Relaxed structures from a DFT study of Ga on Hf's site next to interstitial H in HfZrO4 (Pc); polar orthorhombic phase, Hf and Zr in alternate (001) planes

They can include metastable forms, forms that only their symmetry keeps from distorting, and reference structures, such as a clean host or a free molecule. Many lattices were held, and may come from another functional. Learned potentials proposed many of the starting structures, and made any amorphous part.

A supercell with the defect (1 Ga, 1 H, 23 Hf, 96 O and 24 Zr atoms, charge -2), relaxed in r2SCAN:
145
Lattice="-5.2731 -10.1022 5.0861 -5.25 5.0511 -10.1482 5.2808 -5.0511 -10.1641" pbc="T T T"
Zr -0.115 -1.186 -17.781
O -1.396 0.202 -16.482
O -1.484 -4.904 -16.447
O -0.728 -2.194 -15.987
Hf -2.471 -6.246 -15.211
Hf 0.167 -3.854 -15.231
Hf -2.439 -1.165 -15.241
O -3.825 -5.231 -13.958
O -1.18 -4.862 -13.953
O -3.792 -0.191 -13.963
O -1.166 0.178 -13.965
O -1.897 -2.183 -13.453
O -4.546 -7.922 -13.429
O -1.943 -7.189 -13.376
O -4.543 -2.886 -13.436
O 0.733 -2.903 -13.412
Zr 2.517 -3.921 -12.761
Zr -2.757 -8.918 -12.695
Zr -5.405 -6.237 -12.695
Zr -0.13 -6.22 -12.701
Zr -2.759 -3.867 -12.702
Zr -0.119 -1.191 -12.694
Zr -2.765 1.193 -12.691
O 1.243 -5.231 -11.458
O -4.036 -10.266 -11.403
O -1.393 -9.916 -11.404
O -4.017 -5.251 -11.408
O -1.385 -4.856 -11.411
O 3.861 -4.863 -11.399
O -4.021 -0.187 -11.414
O -1.386 0.193 -11.407
O -3.339 -7.903 -10.852
O -5.978 -7.251 -10.874
O -0.706 -7.235 -10.861
O 1.927 -2.861 -10.881
O -3.348 -2.842 -10.921
O -5.99 -2.224 -10.884
O -0.703 -2.202 -10.913
O -3.34 2.208 -10.905
Hf 0.214 -8.919 -10.163
Hf 2.829 -6.25 -10.17
Hf -2.435 -6.218 -10.151
Hf -5.074 -3.894 -10.172
Hf 0.201 -3.867 -10.169
Hf -2.441 -1.163 -10.174
Hf -2.44 -11.261 -10.134
Hf -5.075 -8.916 -10.143
Hf -5.073 1.154 -10.131
O -3.817 -10.28 -8.871
O -1.175 -9.903 -8.879
O -3.807 -5.231 -8.871
O 1.45 -5.239 -8.915
O -6.439 -4.876 -8.895
O -1.174 -4.868 -8.899
O 4.081 -4.868 -8.886
O -3.779 -0.189 -8.908
O -1.186 0.18 -8.868
O -6.419 0.163 -8.849
O -1.879 -2.203 -8.45
O -7.17 -7.228 -8.351
O 3.34 -7.229 -8.358
O -4.553 -2.884 -8.447
O -4.541 2.221 -8.405
O -1.934 -12.266 -8.327
O -4.563 -7.919 -8.332
O 0.709 -7.925 -8.348
O -1.931 -7.218 -8.347
O 0.706 -2.881 -8.347
O -7.179 -2.187 -8.318
Zr -0.147 -11.291 -7.612
Zr -2.78 -8.898 -7.593
Zr 2.505 -8.933 -7.606
Zr -5.4 -6.209 -7.58
Zr -0.151 -6.235 -7.624
Zr -8.033 -3.872 -7.599
Zr 2.485 -3.871 -7.63
Zr -2.775 -3.794 -7.617
Zr -0.186 -1.194 -7.578
Zr -2.789 1.165 -7.564
Zr -5.347 -1.264 -7.499
O -4.253 0.1 -6.49
O -4.042 -10.277 -6.316
O 1.184 -10.28 -6.323
O -1.428 -9.911 -6.324
O -9.315 -5.234 -6.31
O -4.007 -5.155 -6.308
O 1.225 -5.24 -6.344
O -6.682 -4.897 -6.35
O -1.408 -4.84 -6.34
O -1.504 0.101 -6.271
O -3.51 -2.43 -6.114
O -0.719 -12.294 -5.788
O -3.369 -7.868 -5.782
O 1.895 -7.893 -5.799
O -5.975 -7.248 -5.776
O -0.746 -7.239 -5.81
O -8.64 -2.856 -5.792
O 1.903 -2.853 -5.806
O -0.767 -2.248 -5.8
O -3.369 2.267 -5.776
O -6.024 -2.232 -5.714
Hf 0.168 -13.985 -5.082
Hf -2.463 -11.287 -5.077
Hf 0.157 -8.916 -5.085
Hf -7.714 -6.213 -5.065
Hf -2.464 -6.171 -5.056
Hf 0.174 -3.883 -5.082
Hf -5.085 -8.928 -5.041
Hf -4.926 -3.819 -4.981
Ga -2.372 -1.287 -4.992
H -2.991 -3.789 -4.553
O -3.782 -0.237 -3.942
O -3.824 -10.312 -3.799
O -1.195 -9.925 -3.811
O -9.095 -5.22 -3.799
O -1.148 -4.933 -3.794
O -6.476 -4.823 -3.819
O -1.154 0.215 -3.756
O -3.944 -5.491 -3.715
O -1.929 -12.285 -3.271
O -1.928 -7.258 -3.28
O -7.212 -7.215 -3.265
O 0.708 -2.885 -3.293
O -4.614 -8.018 -3.194
O -4.614 -2.928 -3.153
O -1.927 -2.146 -3.245
Zr -2.795 -3.908 -2.612
Zr -2.805 -8.913 -2.522
Zr -5.457 -6.255 -2.516
Zr -0.139 -6.264 -2.515
Zr -0.157 -1.198 -2.532
O -1.423 -9.934 -1.259
O -1.405 -4.876 -1.252
O -4.073 -10.303 -1.232
O -4.043 -5.249 -1.216
O -3.356 -7.916 -0.687
O -6.013 -7.277 -0.686
O -3.357 -2.85 -0.713
O -0.72 -2.206 -0.713
Hf -2.461 -11.281 0.006
Hf -5.114 -8.949 0.024
Hf -2.446 -6.222 0.022
O -3.821 -10.298 1.28
O -3.822 -5.236 1.292
O -4.572 -7.924 1.813
